Relaxed structures: amorphous SiO2/HfO2 with an oxide layer of 75% V and 25% Al

Each slab has the added oxide between SiO2 below and HfO2 above. Learned potentials melted, quenched and relaxed it. DFT then relaxed only its middle, for up to 12 steps.

A slab (Al2Hf24O114Si24V6), relaxed in r2SCAN:
170
Lattice="10.5 0 0 0 10.5 0 0 0 29" pbc="T T F"
O 1.002 2.716 5.002
O 2.278 7.878 5.024
O 2.104 0.169 5.065
O 9.487 4.816 5.119
O 1.642 5.239 5.131
O 3.65 2.209 5.267
O 10.461 9.365 5.327
Si 0.465 4.179 5.544
Si 2.14 1.703 5.617
Si 1.547 9.244 5.606
O 4.192 6.049 5.709
Si 2.596 6.413 5.729
O 9.032 7.354 5.71
O 7.857 9.764 5.673
O 6.905 5.936 5.767
O 5.622 3.816 5.866
O 6.033 1.217 6.039
Si 8.516 5.862 5.98
Si 9.152 8.893 6.138
Si 4.952 2.414 6.215
Si 5.515 5.344 6.382
Si 6.982 0.121 6.741
O 0.287 3.91 7.134
O 1.738 9.137 7.209
O 2.01 1.713 7.253
O 2.138 6.531 7.284
O 8.753 5.523 7.544
O 6.092 9.52 7.571
O 8.085 0.843 7.724
O 4.447 2.524 7.765
O 9.304 9.105 7.774
O 5.449 5.414 8.018
O 3.814 0.083 8.133
Si 2.284 7.912 8.106
Si 9.769 4.477 8.235
Si 3.244 1.565 8.295
O 3.886 8.082 8.355
Si 4.805 9.402 8.542
Si 8.918 10.356 8.712
O 8.845 3.284 8.821
O 10.187 0.526 9.42
O 0.184 5.005 9.44
Si 6.099 5.862 9.437
O 6.936 7.28 9.367
O 1.582 7.904 9.572
O 2.73 2.005 9.755
O 7.985 9.717 9.879
O 7.09 4.782 10.042
O 5.42 9.365 10.056
Si 7.95 3.392 10.17
O 6.882 2.178 10.253
Si 6.927 8.6 10.256
O 4.912 6.186 10.496
O 4.405 3.64 10.701
O 2.441 5.435 10.701
Si 0.243 0.111 10.898
Si 0.848 5.11 10.912
O 1.889 10.479 10.89
Si 3.922 5.081 11.15
Si 0.955 7.907 11.085
Si 2.853 1.229 11.177
Al 5.49 2.432 11.191
O 10.324 9.069 11.175
O 4.489 0.905 11.289
O 0.23 6.521 11.446
O 8.814 3.508 11.488
O 0.785 3.919 11.938
O 6.688 8.537 11.866
O 10.293 1.152 11.982
V 5.519 9.898 12.092
O 1.997 8.193 12.336
Al 10.08 2.8 12.512
O 2.512 1.854 12.618
O 6.639 0.585 12.716
O 4.133 5.104 12.806
O 5.817 3.003 12.889
O 4.534 9.434 13.209
O 8.545 2.463 13.646
V 7.048 1.919 13.838
Si 1.561 8.69 13.819
Si 1.758 1.413 14.023
V 5.124 4.369 14.014
O 1.459 10.292 13.965
O 0.054 8.098 14.134
O 0.502 2.455 14.272
O 6.174 5.563 14.488
O 2.515 7.968 14.946
O 10.468 5.424 15.029
O 8.208 7.154 15.148
O 7.243 0.664 15.241
O 2.856 1.54 15.197
O 6.506 2.999 15.199
O 4.096 4.076 15.3
V 9.861 7.025 15.308
Hf 10.276 3.821 16.237
Hf 6.817 6.184 16.395
V 7.169 1.814 16.473
O 8.744 2.488 16.537
O 4.619 6.854 16.514
V 2.983 7.178 16.459
Hf 3.489 2.638 16.674
O 8.55 5.134 16.798
O 10.376 7.65 16.84
O 1.585 3.264 17.003
O 2.154 5.828 16.97
O 5.418 1.893 17.139
O 6.993 7.712 17.601
O 2.445 8.258 17.778
O 6.459 4.75 17.905
O 7.327 0.84 18.02
O 3.36 1.246 18.24
O 10.38 4.484 18.218
O 3.695 4.012 18.337
O 0.044 1.011 18.601
Hf 1.788 4.601 18.784
Hf 0.266 7.962 18.775
Hf 8.439 4.803 18.872
Hf 5.41 0.909 18.995
O 9.302 9.278 19.187
O 9.268 6.71 19.268
Hf 8.755 0.922 19.446
Hf 1.804 0.996 19.373
Hf 5.214 4.689 19.44
Hf 7.66 8.053 19.387
O 8.53 2.893 19.453
O 4.378 9.748 19.533
O 4.225 6.396 19.608
Hf 3.353 8.127 19.599
O 1.468 6.492 19.736
O 5.734 2.68 19.922
O 1.556 2.9 19.947
O 1.515 9.489 19.889
O 6.877 9.947 19.935
O 6.848 6.129 19.957
O 2.768 1.034 21.55
O 8.015 1.03 21.538
O 8.018 4.537 21.54
O 2.768 8.027 21.55
O 8.016 8.029 21.544
O 2.771 4.532 21.556
O 0.243 1.033 21.739
O 5.488 1.023 21.738
O 0.244 4.529 21.744
O 5.493 4.526 21.747
O 0.242 8.031 21.738
O 5.491 8.023 21.744
Hf 1.361 2.781 22.038
Hf 6.604 2.775 22.022
Hf 1.362 6.28 22.035
Hf 6.61 6.276 22.032
Hf 1.359 9.78 22.029
Hf 6.605 9.775 22.027
Hf 4.024 1.022 23.135
Hf 9.271 1.03 23.123
Hf 4.027 4.523 23.14
Hf 9.271 4.529 23.127
Hf 4.024 8.021 23.135
Hf 9.274 8.03 23.127
O 2.732 2.774 23.513
O 7.979 2.782 23.489
O 2.731 6.282 23.512
O 7.981 6.281 23.506
O 2.732 9.779 23.501
O 7.98 9.786 23.496
O 5.175 2.769 23.557
O 10.419 2.778 23.559
O 5.175 6.271 23.562
O 10.421 6.282 23.553
O 5.175 9.772 23.56
O 10.421 9.78 23.552

A slab (Al2Hf24O114Si24V6), relaxed in r2SCAN:
170
Lattice="10.5 0 0 0 10.5 0 0 0 30" pbc="T T F"
O 3.56 4.599 5.371
O 1.228 3.155 5.573
O 6.222 5.467 5.625
O 5.62 2.829 5.697
O 1.014 5.761 5.723
O 0.452 0.403 5.968
Si 5.069 4.354 6.017
Si 2.032 4.522 6.022
O 8.871 6.285 6.038
O 6.392 0.08 6.082
O 6.923 8.059 6.146
O 0.21 8.219 6.228
Si 7.275 6.494 6.38
Si 0.953 1.858 6.535
Si 10.4 6.647 6.525
Si 6.131 1.59 6.649
Si 10.399 9.663 6.901
Si 7.186 9.444 6.961
O 2.431 1.623 7.144
O 8.786 9.761 7.071
O 7.603 1.926 7.208
O 10.278 2.245 7.589
O 4.848 4.446 7.624
O 2.263 4.556 7.634
O 5.017 1.381 7.802
O 8.531 4.134 7.964
O 7.056 6.276 7.971
Si 8.781 2.547 8.096
O 0.083 6.417 8.135
Si 3.51 1.493 8.336
O 0.661 9.747 8.346
O 6.623 9.384 8.496
Si 3.548 4.322 8.593
Si 7.683 5.137 8.902
O 3.064 0.186 9.145
O 3.448 2.837 9.241
O 3.567 5.583 9.536
O 8.707 1.992 9.599
Si 10.384 5.939 9.643
Si 1.518 10.344 9.566
O 8.792 5.945 9.821
Si 6.744 9.706 10.077
O 0.472 4.494 10.187
O 6.879 4.466 10.169
O 0.819 1.145 10.277
O 8.387 9.759 10.346
O 6.628 0.78 10.633
O 0.685 6.965 10.598
Si 8.281 0.883 10.685
O 1.611 9.274 10.731
O 5.71 8.809 10.935
Si 3.661 5.766 11.117
O 3.496 7.351 11.347
O 5.086 5.405 11.644
Si 1.051 4.375 11.722
Si 0.371 1.393 11.831
O 2.624 4.732 11.786
Si 6.567 4.835 11.778
O 9.241 1.175 11.977
Si 4.517 8.443 11.976
Si 0.406 7.064 12.191
O 0.758 2.89 12.278
O 9.442 7.655 12.324
Si 1.934 9.467 12.296
O 7.357 6.132 12.431
O 3.541 9.669 12.431
O 0.403 5.511 12.702
O 1.115 0.295 12.786
O 6.55 3.601 12.817
O 1.393 8.094 12.981
Si 8.221 7.22 13.271
O 5.109 7.799 13.326
O 7.764 8.687 13.785
O 4.781 5.095 14.26
Al 5.851 3.684 14.462
O 8.852 6.35 14.543
V 4.748 6.718 14.665
Hf 8.421 10.166 14.982
O 6.952 0.818 15.085
O 7.305 4.226 15.374
O 3.226 7.029 15.361
O 9.835 1.257 15.533
O 5.044 2.75 15.717
O 6.054 7.008 15.678
V 8.594 5.178 15.801
O 9.866 4.021 16.207
O 1.704 2.494 16.27
O 8.013 9.066 16.493
V 0.05 2.407 16.564
O 4.039 0.768 16.892
Hf 6.034 1.233 16.865
O 3.89 4.996 17.025
O 1.4 5.885 17.077
O 8.155 6.078 17.15
V 2.97 6.381 17.126
Hf 3.501 2.809 17.358
O 4.245 8.024 17.388
Hf 6.423 7.973 17.447
O 10.214 9.954 17.517
O 2.192 9.672 17.659
O 5.802 9.862 17.678
O 7.878 0.904 17.871
V 3.858 9.681 17.929
V 8.698 9.948 18.248
O 10.427 2.046 18.278
O 5.471 2.508 18.4
O 2.381 3.924 18.713
O 6.13 6.521 18.8
O 2.692 1.514 18.897
O 7.951 8.393 18.858
Hf 1.046 0.279 19.013
O 2.739 6.687 18.974
O 10.091 6.933 19.011
O 9.559 4.446 19.321
Hf 1.025 5.454 19.329
Hf 8.182 5.987 19.282
O 3.929 9.483 19.626
O 9.469 10.174 19.858
Al 5.372 5.609 20.123
O 6.915 4.631 20.197
O 1.274 9.25 20.281
Hf 6.108 2.745 20.413
O 4.454 4.145 20.421
Hf 9.889 2.849 20.514
Hf 2.8 2.876 20.482
Hf 2.906 7.981 20.549
Hf 9.923 8.217 20.535
O 0.957 1.534 20.838
O 8.043 2.045 20.836
O 1.081 4.097 20.843
O 4.512 1.677 21.019
O 1.113 6.84 20.996
O 4.511 6.831 21.02
O 8.358 6.909 21.011
O 2.81 2.854 22.64
O 6.312 2.858 22.637
O 9.804 2.861 22.642
O 2.826 8.104 22.634
O 6.319 8.107 22.634
O 9.812 8.108 22.64
O 2.815 0.328 22.829
O 6.319 0.331 22.828
O 9.817 0.331 22.832
O 2.818 5.576 22.833
O 6.318 5.579 22.836
O 9.818 5.582 22.843
Hf 1.066 1.444 23.123
Hf 4.566 1.446 23.118
Hf 8.066 1.45 23.121
Hf 1.071 6.692 23.123
Hf 4.57 6.695 23.12
Hf 8.067 6.698 23.125
Hf 2.816 4.108 24.226
Hf 6.315 4.108 24.226
Hf 9.814 4.109 24.23
Hf 2.82 9.356 24.218
Hf 6.319 9.36 24.218
Hf 9.818 9.361 24.223
O 1.068 0.003 24.649
O 4.567 0.007 24.643
O 8.069 0.01 24.646
O 1.06 2.812 24.596
O 4.565 2.814 24.593
O 8.059 2.816 24.598
O 1.075 8.063 24.59
O 4.574 8.065 24.591
O 8.064 8.067 24.598
O 1.07 5.254 24.655
O 4.564 5.258 24.651
O 8.065 5.259 24.655

A slab (Al2Hf24O114Si24V6), relaxed in r2SCAN:
170
Lattice="10.5 0 0 0 10.5 0 0 0 29" pbc="T T F"
O 8.038 7.598 5
O 9.515 9.741 5.023
O 1.297 8.131 5.086
O 1.614 5.299 5.203
O 1.598 0.231 5.25
O 8.597 4.931 5.386
O 2.584 2.646 5.5
O 6.602 9.758 5.479
Si 8.099 9.102 5.63
Si 0.568 9.525 5.583
Si 1.216 6.733 5.927
O 4.185 0.449 5.961
O 0.085 3.268 5.998
Si 1.607 3.85 6.008
Si 8.619 6.443 5.964
Si 2.69 1.112 6.083
O 10.165 6.702 6.366
Si 9.147 3.828 6.462
O 7.977 2.748 6.627
Si 5.559 10.349 6.619
O 8.351 9.051 7.242
O 0.426 9.484 7.21
O 7.773 6.522 7.337
O 2.138 6.81 7.262
O 6.371 1.012 7.366
O 2.039 4.202 7.526
O 2.243 1.185 7.652
O 9.152 0.88 7.827
Si 7.746 1.691 7.823
O 5.19 9.317 7.851
O 9.245 4.48 7.97
Si 9.56 9.828 7.997
Si 2.451 5.575 8.274
Si 8.066 5.465 8.517
O 4.051 5.562 8.52
O 6.657 4.666 8.597
Si 2.643 1.235 9.231
O 4.165 0.7 9.388
O 7.54 2.007 9.396
Si 4.97 9.79 9.368
Si 5.297 5.076 9.452
O 9.774 9.358 9.5
O 1.563 5.791 9.599
O 2.54 2.724 9.851
O 8.57 6.102 9.895
O 6.423 10.088 10.028
O 4.108 8.642 10.095
O 1.737 0.368 10.262
O 4.721 3.912 10.409
O 5.706 6.218 10.532
Si 7.222 0.908 10.551
Si 3.335 3.406 11.085
Si 9.488 9.545 11.074
Si 1.548 5.878 11.215
O 8.564 0.358 11.269
Si 8.908 6.593 11.396
O 6.322 1.707 11.578
O 8.792 8.188 11.552
Si 3.681 8.262 11.614
O 2.322 4.518 11.728
O 10.472 6.089 11.701
O 2.553 7.087 11.652
Si 1.679 10.498 11.859
O 0.317 9.643 11.963
Si 5.963 6.477 12.116
O 3.842 2.342 12.205
O 2.96 9.572 12.244
O 7.582 6.216 12.326
O 5.097 7.876 12.361
Si 5.232 1.716 12.732
O 1.585 1.223 12.91
O 5.21 5.537 13.216
O 5.157 0.241 13.408
O 5.898 2.783 13.78
O 10.398 3.162 13.916
V 0.733 1.885 14.365
O 10.147 0.649 14.756
V 4.425 5.589 14.827
O 3.657 4.102 15.002
V 4.423 10.397 15.024
O 7.989 4.116 15.102
O 3.699 1.37 15.247
V 6.875 2.77 15.178
O 3.193 6.687 15.252
O 3.196 9.257 15.307
O 7.693 1.336 15.392
O 10.06 6.341 15.38
O 8.444 9.036 15.721
Al 8.949 0.237 15.948
O 1.39 2.338 16.007
O 5.558 5.768 16.029
V 9.056 5.076 16.136
O 0.504 8.96 16.06
V 9.713 7.952 16.15
O 5.537 10.03 16.228
O 5.754 2.811 16.408
Al 3.128 7.949 16.484
Hf 3.348 2.909 16.585
O 8.041 6.054 16.911
O 9.733 4.044 17.338
O 9.578 0.582 17.59
O 4.467 7.769 17.661
O 4.085 1.457 17.884
O 2.009 3.835 17.907
O 9.686 7.903 17.876
O 2.004 8.062 17.864
O 4.434 4.209 17.978
Hf 0.527 2.478 18.119
O 1.593 0.732 18.194
O 6.822 0.81 18.207
Hf 5.85 6.005 18.185
O 6.924 7.826 18.226
O 6.974 4.235 18.299
Hf 5.803 9.48 18.259
Hf 0.551 9.5 18.36
Hf 5.749 2.594 18.599
O 9.531 2.518 19.484
O 4.26 9.643 19.505
Hf 8.339 0.74 19.578
Hf 3.093 0.905 19.613
Hf 8.476 4.349 19.648
Hf 3.087 4.367 19.604
O 4.405 6.094 19.616
Hf 3.116 7.714 19.571
Hf 8.44 7.67 19.63
O 9.52 5.988 19.67
O 9.564 9.546 19.753
O 1.706 2.554 20.012
O 1.937 6.061 20.046
O 7.03 6.051 20.043
O 1.765 9.448 20.045
O 7.023 9.57 20.046
O 7.098 2.47 20.138
O 4.316 2.606 20.058
O 2.945 0.787 21.711
O 8.195 0.787 21.715
O 2.943 4.287 21.713
O 8.195 4.287 21.717
O 2.945 7.787 21.71
O 8.197 7.786 21.716
O 0.416 0.787 21.904
O 5.667 0.787 21.908
O 0.415 4.288 21.908
O 5.665 4.285 21.907
O 0.416 7.788 21.907
O 5.669 7.786 21.907
Hf 1.531 2.538 22.195
Hf 6.783 2.537 22.2
Hf 1.53 6.039 22.194
Hf 6.782 6.035 22.198
Hf 1.532 9.537 22.192
Hf 6.783 9.537 22.197
Hf 4.195 0.785 23.297
Hf 9.448 0.786 23.299
Hf 4.194 4.285 23.298
Hf 9.445 4.286 23.301
Hf 4.195 7.786 23.294
Hf 9.446 7.787 23.3
O 0.093 2.535 23.721
O 2.9 2.539 23.669
O 5.342 2.536 23.724
O 8.152 2.539 23.675
O 0.092 6.037 23.722
O 2.899 6.041 23.668
O 5.34 6.035 23.72
O 8.15 6.038 23.674
O 0.094 9.537 23.72
O 2.901 9.54 23.667
O 5.342 9.535 23.72
O 8.151 9.539 23.673

A slab (Al2Hf24O114Si24V6), relaxed in r2SCAN:
170
Lattice="10.5 0 0 0 10.5 0 0 0 30" pbc="T T F"
O 3.55 8.438 5.402
O 6.117 7.909 5.464
O 8.722 7.001 5.635
O 0.806 8.001 5.596
O 2.307 5.9 5.843
Si 2.321 7.546 6.024
O 5.354 0.035 6.061
O 6.654 5.325 6.104
Si 4.986 8.916 6.089
Si 7.18 6.887 6.194
O 6.625 2.439 6.466
Si 10.06 7.42 6.5
O 7.717 10.283 6.93
Si 6.469 0.862 6.986
O 0.992 3.598 7.037
Si 6.401 3.985 7.047
Si 1.484 5.181 7.092
O 0.138 6.085 7.261
O 4.889 4.062 7.616
O 2.421 7.739 7.639
O 9.618 8.591 7.552
O 7.299 7.582 7.68
O 4.834 8.659 7.695
Si 8.091 9.01 7.917
O 7.447 4.266 8.246
O 2.571 5.163 8.318
Si 1.266 2.675 8.372
O 0.709 1.144 8.484
Si 3.432 8.661 8.489
O 2.777 10.134 8.482
O 6.251 1.048 8.611
O 2.889 2.609 8.563
Si 3.678 4.028 8.683
Si 1.537 0.103 9.431
O 7.755 9.455 9.412
O 0.646 3.446 9.683
Si 7.53 4.902 9.707
Si 6.965 0.285 9.873
O 8.853 5.791 9.896
O 3.717 8.24 9.984
O 0.624 9.39 9.99
O 6.212 5.777 10.096
O 4.164 4.237 10.221
O 8.103 1.159 10.588
O 7.66 3.679 10.747
O 2.064 0.802 10.784
O 5.864 10.39 10.953
Si 5.019 5.298 11.1
Si 0.562 3.543 11.303
Si 9.432 6.079 11.385
O 9.896 7.584 11.404
Si 8.283 2.436 11.529
Si 3.479 7.968 11.549
Si 0.488 8.749 11.493
O 0.163 5.066 11.71
O 4.093 6.478 11.68
O 9.848 2.604 11.849
O 1.914 8.054 11.88
O 1.919 3.036 12.044
O 4.137 1.387 12.189
Si 2.508 1.509 12.176
Si 5.02 0.032 12.304
O 5.773 4.69 12.421
O 4.236 9.118 12.436
O 8.213 5.913 12.46
O -0.001 9.732 12.649
O 7.453 2.316 12.913
Si 6.886 5.513 13.279
O 2.06 0.766 13.513
O 5.987 0.252 13.614
O 6.059 6.835 13.8
Si 6.752 1.584 14.14
Al 0.728 10.341 14.081
O 3.298 7.123 14.156
O 7.372 4.763 14.624
O 5.573 2.522 14.926
V 4.69 7.049 14.887
O 10.374 0.81 15.229
O 0.853 8.793 15.219
O 7.738 1.34 15.37
O 4.984 8.647 15.671
O 4.539 5.826 16.087
O 9.71 6.425 16.07
O 1.842 4.48 16.262
Hf 7.921 5.111 16.439
O 4.594 0.718 16.544
V 0.031 8.037 16.459
Hf 9.135 0.647 16.609
V 5.375 2.395 16.638
O 9.702 3.996 16.601
O 9.233 9.152 16.555
V 0.417 5.158 16.849
V 5.411 9.753 16.864
Al 3.366 4.962 17.016
O 1.459 6.933 17.005
O 4.1 3.328 17.085
O 6.801 3.423 17.103
O 7.057 6.709 17.116
O 7.012 10.239 17.12
O 0.554 0.363 17.852
O 10.482 8.222 18.532
O 5.13 9.199 18.47
O 0.404 5.261 18.591
O 8.426 1.49 18.729
O 5.688 1.706 18.684
O 3.112 5.535 18.653
O 8.253 5.019 18.812
O 2.72 1.306 18.87
O 2.524 8.892 18.935
O 5.721 5.043 18.998
V 1.652 0.002 19.059
Hf 6.944 6.734 19.097
Hf 1.595 6.975 19.107
O 7.8 8.655 19.134
Hf 6.858 3.385 19.246
Hf 6.911 10.476 19.284
O 0.167 3.292 20.342
O 5.361 7.151 20.289
Hf 9.463 8.537 20.301
O 0.287 10.436 20.323
Hf 4.123 1.725 20.38
Hf 9.629 1.665 20.433
Hf 9.666 5.017 20.352
Hf 4.205 5.113 20.36
Hf 4.134 8.78 20.37
O 0.214 6.826 20.615
O 5.426 10.447 20.634
O 5.452 3.3 20.672
O 8.178 3.329 20.821
O 3.002 3.44 20.81
O 8.216 6.792 20.779
O 2.902 6.948 20.796
O 2.891 10.441 20.895
O 8.243 10.449 20.852
O 4.08 1.657 22.486
O 9.329 1.654 22.485
O 4.081 5.145 22.485
O 9.329 5.151 22.484
O 4.083 8.646 22.48
O 9.335 8.648 22.484
O 1.55 1.649 22.675
O 6.8 1.651 22.679
O 1.551 5.148 22.676
O 6.801 5.149 22.681
O 1.555 8.649 22.683
O 6.806 8.647 22.673
Hf 2.67 3.4 22.967
Hf 7.919 3.4 22.967
Hf 2.67 6.898 22.963
Hf 7.921 6.898 22.966
Hf 2.667 10.401 22.965
Hf 7.918 10.401 22.961
Hf 0.081 1.649 24.07
Hf 5.332 1.649 24.072
Hf 0.083 5.148 24.07
Hf 5.332 5.147 24.073
Hf 0.082 8.648 24.072
Hf 5.335 8.646 24.064
O 4.036 3.406 24.445
O 9.287 3.406 24.442
O 4.039 6.899 24.435
O 9.289 6.901 24.442
O 4.035 10.401 24.436
O 9.283 10.403 24.437
O 1.23 3.397 24.493
O 6.481 3.396 24.497
O 1.232 6.896 24.492
O 6.482 6.901 24.493
O 1.226 10.401 24.494
O 6.477 10.396 24.486

A slab (Al2Hf24O114Si24V6), relaxed in r2SCAN:
170
Lattice="10.5 0 0 0 10.5 0 0 0 30" pbc="T T F"
O 10.174 3.996 5.433
O 0.719 6.55 5.501
O 10.313 9.225 5.593
O 7.575 3.194 5.735
O 9.475 1.37 5.824
O 2.319 4.42 5.811
O 6.128 1.006 5.911
Si 9.132 2.937 6.141
O 4.923 3.544 6.085
Si 0.816 5 6.065
Si 0.765 8.012 6.204
O 2.261 8.677 6.264
Si 6.217 2.586 6.412
O 4.152 6.164 6.353
Si 10.264 0.127 6.478
O 5.412 8.695 6.487
Si 3.755 4.588 6.584
O 3.888 0.28 6.664
O 1.303 0.606 6.694
Si 5.433 10.312 6.805
Si 2.505 10.096 7.066
Si 4.936 7.294 7.23
O 9.269 3.171 7.745
O 0.504 5.069 7.663
O 6.242 6.45 7.677
O 0.287 7.834 7.749
O 9.679 10.195 7.941
O 6.409 2.52 8.037
O 3.454 4.271 8.148
O 8.171 8.088 8.098
O 6.099 10.469 8.288
Si 9.75 4.507 8.53
O 4.032 7.667 8.534
Si 9.619 8.668 8.498
O 8.523 5.543 8.657
Si 7.463 6.754 8.67
O 2.544 9.824 8.659
Si 6.594 1.3 9.098
Si 3.35 8.761 9.534
O 8.068 0.803 9.71
Si 2.85 4.383 9.684
O 1.958 3.035 9.979
O 9.794 8.192 9.994
O 10.082 4.061 10.054
O 1.841 5.633 10.102
O 6.814 7.124 10.091
O 5.82 1.776 10.419
O 2.231 8.143 10.475
O 4.392 9.521 10.509
Si 0.557 3.019 10.838
O 4.067 4.54 10.769
O 10.297 1.584 10.924
Si 8.935 0.716 11.118
Si 1.809 6.813 11.247
Si 9.615 8.168 11.582
Si 6.731 7.278 11.688
O 9.413 9.785 11.799
Si 6.288 1.656 11.972
O 0.425 7.264 12.027
O 5.731 6.091 12.143
Si 4.763 9.61 12.082
O 7.852 1.293 12.172
Si 4.258 5.396 12.151
O 8.302 7.373 12.152
O 3 6.421 12.285
O 6.013 8.609 12.254
O 0.948 3.456 12.368
O 5.291 0.547 12.585
O 6.098 3.05 12.691
O 3.418 9.388 13
O 4.242 4.542 13.53
O 2.428 1.485 14.006
V 1.125 2.762 14.027
Si 5.58 3.757 14.033
O 10.301 1.97 14.319
O 6.824 4.815 14.349
V 2.994 10.374 14.424
O 6.877 7.72 15.109
O 5.252 2.762 15.226
O 1.299 3.949 15.303
O 4.356 10.416 15.331
O 1.885 9.628 15.509
V 6.776 6.029 15.591
O 9.244 9.159 15.705
O 6.955 0.254 15.958
V 7.559 9.177 16.046
O 5.256 5.664 16.212
O 0.843 6.873 16.294
O 7.924 5.639 16.736
Hf 0.398 8.677 16.733
O 4.003 8.036 16.788
Hf 5.622 1.819 16.917
Hf 1.161 5.035 17.009
O 3.316 1.312 17.08
Al 4.264 6.482 17.384
Hf 3.557 9.797 17.386
O 6.977 3.127 17.473
O 7.422 8.617 17.602
O 5.444 0.026 18.013
O 9.582 0.406 18.015
O 2.755 5.753 17.973
O 1.618 9.521 18.175
O 1.495 3.306 18.281
O 10.143 5.265 18.292
O 9.797 8.014 18.366
Al 2.816 2.172 18.486
Hf 8.118 4.427 18.466
O 4.488 2.797 18.673
O 9.323 2.829 18.877
O 5.012 6.245 18.92
V 8.83 1.076 19.273
O 8.016 6.423 19.405
V 8.378 8.236 19.362
O 3.766 9.576 19.494
O 6.97 1.527 19.676
O 8.033 9.944 19.728
O 1.95 1.333 19.857
Hf 5.867 10.174 19.914
Hf 0.496 3.057 20.088
O 6.86 4.375 20.056
Hf 3.094 6.148 20.118
Hf 10.394 6.255 20.102
O 1.559 7.605 20.181
O 6.599 8.233 20.173
Hf 2.005 9.72 20.181
Hf 5.533 2.879 20.342
O 1.478 4.901 20.378
Hf 6.134 6.317 20.537
O 9.904 1.149 20.654
O 9.579 4.514 20.79
O 4.392 4.634 20.843
O 9.423 7.983 20.802
O 4.734 1.054 20.867
O 4.296 7.547 20.908
O 2.775 2.768 22.413
O 8.026 2.77 22.418
O 2.767 6.254 22.416
O 8.017 6.254 22.418
O 2.774 9.758 22.415
O 8.026 9.758 22.416
O 0.05 2.76 22.608
O 5.301 2.763 22.611
O 0.043 6.256 22.613
O 5.293 6.262 22.617
O 0.05 9.755 22.605
O 5.296 9.759 22.612
Hf 4.185 1.012 22.9
Hf 9.436 1.007 22.898
Hf 4.179 4.511 22.903
Hf 9.426 4.507 22.904
Hf 4.18 8.009 22.904
Hf 9.431 8.005 22.901
Hf 1.517 2.759 23.996
Hf 6.768 2.762 24.001
Hf 1.512 6.255 24
Hf 6.763 6.26 24.004
Hf 1.516 9.755 23.996
Hf 6.766 9.759 23.998
O 0.369 1.005 24.423
O 2.808 1.011 24.364
O 5.619 1.011 24.426
O 8.059 1.012 24.365
O 0.362 4.506 24.43
O 2.804 4.508 24.374
O 5.612 4.511 24.432
O 8.053 4.511 24.379
O 0.365 8.008 24.428
O 2.804 8.007 24.371
O 5.615 8.014 24.433
O 8.056 8.007 24.369
